Relaxed structures: P-6m2 TaN(10-10) on P-62m CaAgP(10-10)

10 cells of TaN(10-10) on 3 of CaAgP(10-10), with [1-213] along [1-213]; the film is strained by +4.8% and −0.9% in the plane and −0.7% along its normal. The learned potential PET-MAD placed the film on the substrate, for up to three pairs of terminations. DFT then relaxed up to 6 Å on each side of the interface, with the rest of the substrate held and the rest of the film rigid, and the same atoms of each slab alone.

The interface (36 Ag, 36 Ca, 50 N, 36 P and 50 Ta atoms), relaxed in r2SCAN+rVV10:
208
Lattice="4.1728 7.004 0 -8.3456 7.004 0 0 0 50.4" pbc="T T F"
Ag -6.261 8.211 7.565
Ag -2.088 8.211 7.565
Ag 2.085 8.211 7.565
P -2.086 3.642 7.831
P 2.087 3.642 7.831
P -2.086 10.646 7.831
Ca -4.172 5.488 8.09
Ca 0.001 5.488 8.09
Ca -4.172 12.492 8.09
Ca -0.002 2.212 9.374
Ca -4.175 9.216 9.374
Ca -0.002 9.216 9.374
P -6.26 6.979 9.775
P -2.087 6.979 9.775
P 2.086 6.979 9.775
Ag -2.091 4.417 10.322
Ag 2.081 4.417 10.322
Ag -2.091 11.421 10.322
Ag -2.086 1.753 11.822
Ca -4.174 6.405 11.791
Ca -0.001 6.405 11.791
Ag -6.259 8.757 11.822
Ag -2.086 8.757 11.822
Ca -4.174 13.409 11.791
P -4.171 3.528 11.888
P 0.002 3.528 11.888
P -4.171 10.532 11.888
Ag -2.086 4.381 13.334
Ag 2.086 4.381 13.334
Ag -2.086 11.385 13.334
P -6.259 7.004 13.833
P -2.086 7.004 13.833
P 2.086 7.004 13.833
Ca 0 2.057 14.313
Ca -4.173 9.061 14.313
Ca 0 9.061 14.313
Ca -4.173 5.559 15.374
Ca 0 5.559 15.374
Ca -4.173 12.563 15.374
P -2.086 3.502 15.854
P 2.086 3.502 15.854
P -2.086 10.506 15.854
Ag -6.259 7.883 16.353
Ag -2.086 7.883 16.353
Ag 2.086 7.883 16.353
P 0 0 17.876
Ca 0 2.889 17.876
Ag -2.086 5.245 17.876
Ag 2.086 5.245 17.876
P -4.173 7.004 17.876
P 0 7.004 17.876
Ca -4.173 9.893 17.876
Ca 0 9.893 17.876
Ag -2.086 12.249 17.876
Ag -6.259 7.883 19.399
Ag -2.086 7.883 19.399
Ag 2.086 7.883 19.399
P -2.086 3.502 19.898
P 2.086 3.502 19.898
P -2.086 10.506 19.898
Ca -4.173 5.559 20.378
Ca 0 5.559 20.378
Ca -4.173 12.563 20.378
Ca 0 2.057 21.44
Ca -4.173 9.061 21.44
Ca 0 9.061 21.44
P -6.259 7.004 21.92
P -2.086 7.004 21.92
P 2.086 7.004 21.92
Ag -2.086 4.381 22.419
Ag 2.086 4.381 22.419
Ag -2.086 11.385 22.419
P -4.173 3.502 23.942
P 0 3.502 23.942
Ca -4.173 6.391 23.942
Ca 0 6.391 23.942
Ag -6.259 8.747 23.942
Ag -2.086 8.747 23.942
Ag 2.086 8.747 23.942
P -4.173 10.506 23.942
Ca -4.173 13.395 23.942
Ag -2.079 4.362 25.429
Ag 2.127 4.394 25.481
Ag -2.123 11.412 25.458
P -2.087 6.998 25.875
P -6.277 7.025 25.97
P 2.118 7.014 25.967
Ca 0.031 2.069 26.426
Ca -0.025 9.043 26.447
Ca -4.161 9.07 26.44
Ca -4.138 5.525 27.415
Ca -0.008 5.555 27.433
Ca -4.181 12.601 27.596
P -2.057 3.466 28.001
P -2.093 10.544 27.976
P -6.226 10.52 28.057
Ag -2.112 7.848 28.35
Ag -6.08 7.939 28.503
Ag 1.97 7.92 28.482
P -0.147 7.099 29.746
Ag -6.19 5.426 29.832
P -4.04 6.942 29.785
Ca 0.006 2.865 29.924
Ag -2.02 5.22 29.872
Ag 2.003 5.501 29.907
Ca -3.981 9.847 30.01
Ca -0.033 9.88 29.951
P -4.121 13.902 30.32
N -0.897 2.795 32.131
N -4.742 4.845 32.131
N -1.772 5.554 32.133
N 4.092 6.985 32.098
N -2.615 8.51 32.134
N 1.957 3.484 32.155
N 1.214 6.259 32.208
N -5.568 7.77 32.243
N 0.364 9.157 32.172
N -3.492 11.161 32.156
Ta -3.668 6.69 32.635
Ta -0.714 7.367 32.666
Ta -2.81 3.875 32.842
Ta 0.109 4.561 32.847
Ta 3.007 5.221 32.826
Ta -6.549 5.939 32.8
Ta 2.176 8.076 32.817
Ta 0.992 1.759 32.869
Ta -4.494 9.447 32.931
Ta -1.591 10.157 32.87
N -2.392 2.45 34.52
N 0.52 3.156 34.536
N -3.232 5.262 34.502
N -0.323 5.968 34.5
N 2.62 6.663 34.514
N -6.997 7.343 34.533
N -4.049 8.04 34.53
N -1.141 8.75 34.511
N -4.914 10.869 34.55
N -1.983 11.568 34.527
Ta -5.1 6.306 35.344
Ta -2.189 7.006 35.324
Ta 0.721 7.707 35.341
Ta -0.528 1.402 35.362
Ta -1.357 4.211 35.363
Ta 1.566 4.91 35.365
Ta -5.954 9.104 35.386
Ta -3.015 9.805 35.384
Ta -0.098 10.51 35.367
Ta -3.854 12.611 35.36
N -0.937 2.804 37.04
N 1.984 3.505 37.04
N -4.692 4.905 37.04
N -1.771 5.606 37.04
N 1.15 6.306 37.04
N 4.071 7.007 37.04
N -5.527 7.707 37.04
N -2.606 8.408 37.04
N 0.315 9.108 37.04
N -3.44 11.209 37.04
Ta 0.938 1.754 37.881
Ta -2.818 3.855 37.881
Ta 0.104 4.555 37.881
Ta 3.024 5.256 37.881
Ta -6.573 5.956 37.881
Ta -3.652 6.657 37.881
Ta -0.731 7.357 37.881
Ta 2.19 8.057 37.881
Ta -4.487 9.458 37.881
Ta -1.566 10.159 37.881
N -2.401 2.453 39.548
N 0.519 3.153 39.548
N -3.236 5.254 39.548
N -0.315 5.955 39.548
N 2.606 6.655 39.548
N -6.992 7.355 39.548
N -4.071 8.056 39.548
N -1.15 8.756 39.548
N -4.905 10.857 39.548
N -1.984 11.558 39.548
Ta -0.52 1.4 40.4
Ta -1.355 4.202 40.4
Ta 1.566 4.902 40.4
Ta -5.11 6.303 40.4
Ta -2.189 7.004 40.4
Ta 0.732 7.704 40.4
Ta -5.945 9.105 40.4
Ta -3.024 9.805 40.4
Ta -0.103 10.506 40.4
Ta -3.858 12.607 40.4
N -0.937 2.801 42.078
N 1.984 3.502 42.078
N -4.692 4.902 42.078
N -1.771 5.603 42.078
N 1.15 6.303 42.078
N 4.071 7.004 42.078
N -5.527 7.704 42.078
N -2.606 8.405 42.078
N 0.315 9.105 42.078
N -3.44 11.206 42.078
Ta 0.941 1.752 42.868
Ta -2.815 3.853 42.868
Ta 0.106 4.553 42.868
Ta 3.027 5.254 42.868
Ta -6.57 5.954 42.868
Ta -3.649 6.655 42.868
Ta -0.728 7.355 42.868
Ta 2.193 8.055 42.868
Ta -4.484 9.456 42.868
Ta -1.563 10.156 42.868

The strained slab of P-6m2 TaN(10-10) alone (50 N and 50 Ta atoms), relaxed in r2SCAN+rVV10:
100
Lattice="4.1728 7.004 0 -8.3456 7.004 0 0 0 24" pbc="T T F"
N -0.922 2.823 6.68
N 1.999 3.523 6.679
N -4.678 4.924 6.679
N -1.757 5.625 6.68
N 1.164 6.325 6.68
N 4.085 7.026 6.679
N -5.512 7.726 6.68
N -2.591 8.426 6.679
N 0.33 9.127 6.679
N -3.426 11.228 6.68
Ta 0.956 1.773 7.264
Ta -2.8 3.874 7.264
Ta 0.121 4.574 7.264
Ta 3.042 5.275 7.264
Ta -6.555 5.975 7.264
Ta -3.634 6.676 7.264
Ta -0.713 7.376 7.264
Ta 2.208 8.077 7.264
Ta -4.469 9.477 7.264
Ta -1.548 10.178 7.264
N -2.382 2.474 9.009
N 0.539 3.174 9.009
N -3.216 5.275 9.009
N -0.295 5.976 9.009
N 2.626 6.676 9.009
N -6.972 7.377 9.009
N -4.051 8.077 9.009
N -1.13 8.777 9.009
N -4.885 10.878 9.009
N -1.964 11.579 9.009
Ta -0.504 1.423 9.841
Ta -1.338 4.225 9.841
Ta 1.582 4.925 9.841
Ta -5.094 6.326 9.841
Ta -2.173 7.026 9.841
Ta 0.748 7.727 9.841
Ta -5.928 9.127 9.841
Ta -3.008 9.828 9.841
Ta -0.087 10.528 9.841
Ta -3.842 12.629 9.841
N -0.92 2.824 11.52
N 2.001 3.524 11.52
N -4.675 4.925 11.52
N -1.754 5.625 11.52
N 1.167 6.326 11.52
N 4.088 7.026 11.52
N -5.51 7.726 11.52
N -2.589 8.427 11.52
N 0.332 9.127 11.52
N -3.423 11.229 11.52
Ta 0.955 1.773 12.361
Ta -2.801 3.874 12.361
Ta 0.12 4.575 12.361
Ta 3.041 5.275 12.361
Ta -6.556 5.976 12.361
Ta -3.635 6.676 12.361
Ta -0.714 7.376 12.361
Ta 2.207 8.077 12.361
Ta -4.47 9.477 12.361
Ta -1.549 10.178 12.361
N -2.385 2.472 14.028
N 0.536 3.172 14.028
N -3.219 5.274 14.028
N -0.298 5.974 14.028
N 2.623 6.674 14.028
N -6.975 7.375 14.028
N -4.054 8.075 14.028
N -1.133 8.776 14.028
N -4.888 10.877 14.028
N -1.967 11.577 14.028
Ta -0.503 1.42 14.88
Ta -1.338 4.221 14.88
Ta 1.583 4.922 14.88
Ta -5.094 6.323 14.88
Ta -2.173 7.023 14.88
Ta 0.748 7.723 14.88
Ta -5.928 9.124 14.88
Ta -3.007 9.825 14.88
Ta -0.086 10.525 14.88
Ta -3.842 12.626 14.88
N -0.92 2.821 16.558
N 2.001 3.521 16.558
N -4.675 4.922 16.558
N -1.754 5.622 16.558
N 1.167 6.323 16.558
N 4.088 7.023 16.558
N -5.51 7.724 16.558
N -2.589 8.424 16.558
N 0.332 9.124 16.558
N -3.423 11.226 16.558
Ta 0.958 1.771 17.348
Ta -2.798 3.872 17.348
Ta 0.123 4.573 17.348
Ta 3.044 5.273 17.348
Ta -6.553 5.973 17.348
Ta -3.633 6.674 17.348
Ta -0.712 7.374 17.348
Ta 2.209 8.075 17.348
Ta -4.467 9.476 17.348
Ta -1.546 10.176 17.348

The interface (36 Ag, 36 Ca, 50 N, 36 P and 50 Ta atoms), relaxed in r2SCAN+rVV10:
208
Lattice="4.1728 7.004 0 -8.3456 7.004 0 0 0 50.4" pbc="T T F"
P 0.002 0.016 7.616
Ca -0.001 2.828 7.624
P -4.17 7.02 7.616
P 0.003 7.02 7.616
Ca -4.174 9.832 7.624
Ca -0.001 9.832 7.624
Ag -6.258 5.462 7.765
Ag -2.085 5.462 7.765
Ag 2.088 5.462 7.765
Ag -6.263 7.916 9.091
Ag -2.09 7.916 9.091
Ag 2.083 7.916 9.091
P -2.086 3.493 9.496
P -6.259 10.497 9.496
P -2.086 10.497 9.496
Ca -4.173 5.591 10.1
Ca 0 5.591 10.1
Ca -4.173 12.595 10.1
Ca -0.001 2.028 11.126
Ca -4.173 9.032 11.126
Ca -0.001 9.032 11.126
P -6.26 7.003 11.636
P -2.087 7.003 11.636
P 2.086 7.003 11.636
Ag -2.086 4.381 12.106
Ag 2.086 4.381 12.106
Ag -2.086 11.385 12.106
P -4.173 3.502 13.629
P 0 3.502 13.629
Ca -4.173 6.391 13.629
Ca 0 6.391 13.629
Ag -6.259 8.747 13.629
Ag -2.086 8.747 13.629
Ag 2.086 8.747 13.629
P -4.173 10.506 13.629
Ca -4.173 13.395 13.629
Ag -2.086 4.381 15.152
Ag 2.086 4.381 15.152
Ag -2.086 11.385 15.152
P -6.259 7.004 15.65
P -2.086 7.004 15.65
P 2.086 7.004 15.65
Ca 0 2.057 16.131
Ca -4.173 9.061 16.131
Ca 0 9.061 16.131
Ca -4.173 5.559 17.192
Ca 0 5.559 17.192
Ca -4.173 12.563 17.192
P -2.086 3.502 17.672
P 2.086 3.502 17.672
P -2.086 10.506 17.672
Ag -6.259 7.883 18.171
Ag -2.086 7.883 18.171
Ag 2.086 7.883 18.171
P 0 0 19.694
Ca 0 2.889 19.694
Ag -2.086 5.245 19.694
Ag 2.086 5.245 19.694
P -4.173 7.004 19.694
P 0 7.004 19.694
Ca -4.173 9.893 19.694
Ca 0 9.893 19.694
Ag -2.086 12.249 19.694
Ag -6.259 7.883 21.217
Ag -2.086 7.883 21.217
Ag 2.086 7.883 21.217
P -2.086 3.502 21.716
P 2.086 3.502 21.716
P -2.086 10.506 21.716
Ca -4.173 5.559 22.196
Ca 0 5.559 22.196
Ca -4.173 12.563 22.196
Ca 0 2.057 23.258
Ca -4.173 9.061 23.258
Ca 0 9.061 23.258
P -6.259 7.004 23.738
P -2.086 7.004 23.738
P 2.086 7.004 23.738
Ag -2.086 4.381 24.237
Ag 2.086 4.381 24.237
Ag -2.086 11.385 24.237
Ag -2.077 1.768 25.727
P 0.038 3.534 25.663
P -4.173 3.552 25.682
Ca -4.146 6.429 25.816
Ca 0.015 6.428 25.792
Ag -6.231 8.731 25.765
Ag -2.096 8.79 25.789
P -4.179 10.492 25.773
Ca -4.201 13.4 25.802
Ag -2.115 11.519 27.12
Ag -2.001 4.496 27.181
Ag 2.065 4.447 27.295
P -6.242 6.931 27.795
P 2.062 7.03 27.814
P -2.055 7.111 27.812
Ca 0.019 2.118 28.15
Ca 0.042 9.261 28.172
Ca -4.178 9.127 28.344
P -1.981 3.535 29.486
Ca 0.025 5.429 29.627
Ca -3.862 5.556 29.702
P -6.286 10.42 29.654
Ca -4.437 12.549 29.69
Ag -6.386 7.834 30.081
Ag -1.841 8.048 30.092
Ag 1.929 8.065 30.058
P -2.029 10.675 30.252
N -0.132 5.237 32.028
N 2.884 5.898 32.038
N -6.81 6.629 32.048
N -3.172 4.574 32.089
N -3.895 7.282 32.053
N -0.969 7.994 32.114
N 1.932 8.671 32.139
N -1.816 10.793 32.057
N 0.648 2.374 32.156
N -4.682 10.109 32.187
Ta 1.768 4.137 32.621
Ta -1.146 3.465 32.656
Ta -2.002 6.255 32.748
Ta 0.094 9.769 32.739
Ta -0.323 0.665 32.776
Ta -4.915 5.579 32.787
Ta 0.927 6.947 32.753
Ta -5.773 8.375 32.767
Ta -2.89 9.044 32.753
Ta -3.701 11.849 32.787
N -4.525 4.145 34.447
N -1.589 4.845 34.419
N 1.33 5.547 34.42
N -2.437 7.655 34.447
N 0.487 8.356 34.444
N -0.773 2.06 34.454
N -5.356 6.966 34.454
N -6.195 9.766 34.453
N -3.253 10.456 34.468
N -4.097 13.259 34.458
Ta -2.639 3.104 35.271
Ta 0.278 3.805 35.261
Ta -3.479 5.905 35.291
Ta -0.558 6.6 35.282
Ta 2.358 7.303 35.288
Ta -7.235 8.014 35.296
Ta -4.31 8.71 35.296
Ta -1.388 9.404 35.284
Ta -5.154 11.508 35.284
Ta -2.226 12.211 35.296
N 0.696 2.404 36.964
N -3.059 4.505 36.964
N -0.138 5.205 36.964
N 2.783 5.906 36.964
N -6.815 6.606 36.964
N -3.894 7.307 36.964
N -0.973 8.007 36.964
N 1.948 8.707 36.964
N -4.728 10.108 36.964
N -1.807 10.809 36.964
Ta -0.35 0.653 37.806
Ta -1.185 3.454 37.806
Ta 1.736 4.155 37.806
Ta -4.94 5.556 37.806
Ta -2.019 6.256 37.806
Ta 0.902 6.956 37.806
Ta -5.775 8.357 37.806
Ta -2.854 9.057 37.806
Ta 0.067 9.758 37.806
Ta -3.688 11.859 37.806
N -0.768 2.052 39.473
N -4.524 4.153 39.473
N -1.603 4.854 39.473
N 1.318 5.554 39.473
N -5.359 6.955 39.473
N -2.438 7.655 39.473
N 0.483 8.355 39.473
N -6.193 9.756 39.473
N -3.272 10.457 39.473
N -4.107 13.258 39.473
Ta -2.643 3.101 40.324
Ta 0.278 3.801 40.324
Ta -3.477 5.903 40.324
Ta -0.556 6.603 40.324
Ta 2.365 7.303 40.324
Ta -7.233 8.004 40.324
Ta -4.312 8.704 40.324
Ta -1.391 9.405 40.324
Ta -5.146 11.506 40.324
Ta -2.226 12.206 40.324
N 0.697 2.401 42.002
N -3.059 4.502 42.002
N -0.138 5.202 42.002
N 2.783 5.903 42.002
N -6.815 6.603 42.002
N -3.894 7.304 42.002
N -0.973 8.004 42.002
N 1.948 8.704 42.002
N -4.728 10.105 42.002
N -1.807 10.806 42.002
Ta -0.347 0.651 42.792
Ta -1.182 3.452 42.792
Ta 1.739 4.153 42.792
Ta -4.937 5.553 42.792
Ta -2.016 6.254 42.792
Ta 0.905 6.954 42.792
Ta -5.772 8.355 42.792
Ta -2.851 9.056 42.792
Ta 0.07 9.756 42.792
Ta -3.685 11.857 42.792

The interface (36 Ag, 36 Ca, 50 N, 36 P and 50 Ta atoms), relaxed in r2SCAN+rVV10:
208
Lattice="4.1728 7.004 0 -8.3456 7.004 0 0 0 50.4" pbc="T T F"
Ca -0.002 1.842 7.208
Ca -4.175 8.846 7.208
Ca -0.002 8.845 7.208
P -6.262 7.099 7.66
P -2.089 7.099 7.66
P 2.083 7.099 7.66
Ag -2.091 4.626 8.295
Ag 2.081 4.626 8.295
Ag -2.091 11.63 8.295
P -4.172 3.505 9.586
P 0 3.505 9.586
Ca -4.176 6.436 9.616
Ca -0.003 6.436 9.616
P -4.172 10.509 9.586
Ca -4.176 13.44 9.616
Ag -2.088 1.778 9.683
Ag -6.261 8.783 9.683
Ag -2.088 8.783 9.683
Ag -2.087 4.391 11.198
Ag 2.085 4.391 11.198
Ag -2.087 11.395 11.198
P -6.261 7.015 11.701
P -2.088 7.015 11.701
P 2.085 7.015 11.701
Ca 0 2.057 12.149
Ca -4.173 9.061 12.149
Ca 0 9.061 12.149
Ca -4.173 5.559 13.21
Ca 0 5.559 13.21
Ca -4.173 12.563 13.21
P -2.086 3.502 13.69
P 2.086 3.502 13.69
P -2.086 10.506 13.69
Ag -6.259 7.883 14.189
Ag -2.086 7.883 14.189
Ag 2.086 7.883 14.189
P 0 0 15.712
Ca 0 2.889 15.712
Ag -2.086 5.245 15.712
Ag 2.086 5.245 15.712
P -4.173 7.004 15.712
P 0 7.004 15.712
Ca -4.173 9.893 15.712
Ca 0 9.893 15.712
Ag -2.086 12.249 15.712
Ag -6.259 7.883 17.235
Ag -2.086 7.883 17.235
Ag 2.086 7.883 17.235
P -2.086 3.502 17.734
P 2.086 3.502 17.734
P -2.086 10.506 17.734
Ca -4.173 5.559 18.214
Ca 0 5.559 18.214
Ca -4.173 12.563 18.214
Ca 0 2.057 19.275
Ca -4.173 9.061 19.275
Ca 0 9.061 19.275
P -6.259 7.004 19.756
P -2.086 7.004 19.756
P 2.086 7.004 19.756
Ag -2.086 4.381 20.255
Ag 2.086 4.381 20.255
Ag -2.086 11.385 20.255
P -4.173 3.502 21.778
P 0 3.502 21.778
Ca -4.173 6.391 21.778
Ca 0 6.391 21.778
Ag -6.259 8.747 21.778
Ag -2.086 8.747 21.778
Ag 2.086 8.747 21.778
P -4.173 10.506 21.778
Ca -4.173 13.395 21.778
Ag -2.086 4.381 23.3
Ag 2.086 4.381 23.3
Ag -2.086 11.385 23.3
P -6.259 7.004 23.799
P -2.086 7.004 23.799
P 2.086 7.004 23.799
Ca 0 2.057 24.28
Ca -4.173 9.061 24.28
Ca 0 9.061 24.28
Ca -4.175 5.547 25.347
Ca -0.006 5.544 25.343
Ca -4.162 12.558 25.342
P -2.083 3.5 25.791
P 2.087 3.515 25.784
P -2.084 10.502 25.769
Ag -6.269 7.891 26.296
Ag -2.095 7.858 26.273
Ag 2.105 7.869 26.279
Ag -6.251 5.255 27.817
Ag 2.109 5.323 27.797
P -4.201 7.007 27.849
P -0.011 6.976 27.848
Ca 0.007 9.867 27.835
Ca -0.004 2.927 27.901
Ag -2.104 5.262 27.873
P -8.298 7.006 27.876
Ca -4.164 9.923 27.852
Ag -2.126 8.015 29.198
Ag 2.11 8.07 29.2
Ag -6.213 8.144 29.29
P 2.099 3.649 29.705
P -2.034 10.473 29.709
P -2.146 3.517 29.806
Ca -4.232 5.332 30.263
Ca -0.051 5.466 30.343
Ca -4.032 12.379 30.353
N -4.509 4.834 32.53
N -1.553 5.52 32.497
N 1.275 6.145 32.494
N -5.362 7.563 32.529
N -4.128 13.838 32.485
N -0.73 2.664 32.606
N -2.457 8.272 32.559
N 0.473 8.952 32.557
N -3.362 11.144 32.559
N -6.206 10.364 32.673
Ta -2.627 3.719 33.073
Ta -1.387 10.035 33.091
Ta -6.397 5.844 33.214
Ta -3.461 6.564 33.229
Ta -0.569 7.249 33.213
Ta 2.329 7.925 33.156
Ta -7.271 8.625 33.165
Ta -4.323 9.344 33.171
Ta 0.276 4.394 33.267
Ta -5.18 12.114 33.255
N -2.242 2.329 34.886
N 0.675 3.016 34.94
N -3.059 5.126 34.884
N -0.154 5.832 34.917
N 2.756 6.541 34.896
N -6.832 7.232 34.891
N -3.909 7.942 34.904
N -0.987 8.649 34.895
N -4.731 10.724 34.93
N -1.809 11.426 34.88
Ta -0.369 1.276 35.737
Ta -1.208 4.075 35.738
Ta -4.948 6.177 35.742
Ta -2.028 6.883 35.744
Ta 0.894 7.589 35.736
Ta -5.784 8.979 35.744
Ta -2.855 9.686 35.727
Ta 0.061 10.386 35.713
Ta 1.722 4.781 35.762
Ta -3.697 12.484 35.751
N -0.777 2.679 37.419
N -4.532 4.78 37.419
N -1.611 5.481 37.419
N 1.31 6.181 37.419
N -5.367 7.582 37.419
N -2.446 8.282 37.419
N 0.475 8.983 37.419
N -6.201 10.384 37.419
N -3.28 11.084 37.419
N -4.115 13.886 37.419
Ta -2.658 3.73 38.26
Ta 0.263 4.43 38.26
Ta -6.413 5.831 38.26
Ta -3.492 6.531 38.26
Ta -0.571 7.232 38.26
Ta 2.35 7.932 38.26
Ta -7.248 8.633 38.26
Ta -4.327 9.333 38.26
Ta -1.406 10.033 38.26
Ta -5.161 12.134 38.26
N -2.242 2.327 39.927
N 0.679 3.028 39.927
N -3.076 5.129 39.927
N -0.155 5.829 39.927
N 2.766 6.53 39.927
N -6.832 7.23 39.927
N -3.911 7.931 39.927
N -0.99 8.631 39.927
N -4.745 10.732 39.927
N -1.824 11.433 39.927
Ta -0.36 1.275 40.779
Ta -1.195 4.077 40.779
Ta 1.726 4.777 40.779
Ta -4.95 6.178 40.779
Ta -2.03 6.878 40.779
Ta 0.891 7.579 40.779
Ta -5.785 8.98 40.779
Ta -2.864 9.68 40.779
Ta 0.057 10.38 40.779
Ta -3.699 12.482 40.779
N -0.777 2.676 42.456
N -4.532 4.777 42.456
N -1.611 5.478 42.456
N 1.31 6.178 42.456
N -5.367 7.579 42.456
N -2.446 8.279 42.456
N 0.475 8.98 42.456
N -6.201 10.38 42.456
N -3.28 11.081 42.456
N -4.115 13.883 42.456
Ta -2.655 3.728 43.247
Ta 0.266 4.428 43.247
Ta -6.41 5.829 43.247
Ta -3.489 6.529 43.247
Ta -0.568 7.23 43.247
Ta 2.352 7.93 43.247
Ta -7.245 8.63 43.247
Ta -4.324 9.331 43.247
Ta -1.403 10.031 43.247
Ta -5.159 12.133 43.247
